Relaxed crystal structures

Ag3SbSe4 (I-42m), relaxed in HSE06+D3:
{"group": "I-42m", "cell": {"a": 5.995, "c": 11.77}, "sites": [["Ag", "2a", 0, 0, 0], ["Ag", "4d", 0, 0.5, 0.25], ["Sb", "2b", 0, 0, 0.5], ["Se", "8i", 0.2397, 0.2397, 0.3772]]}
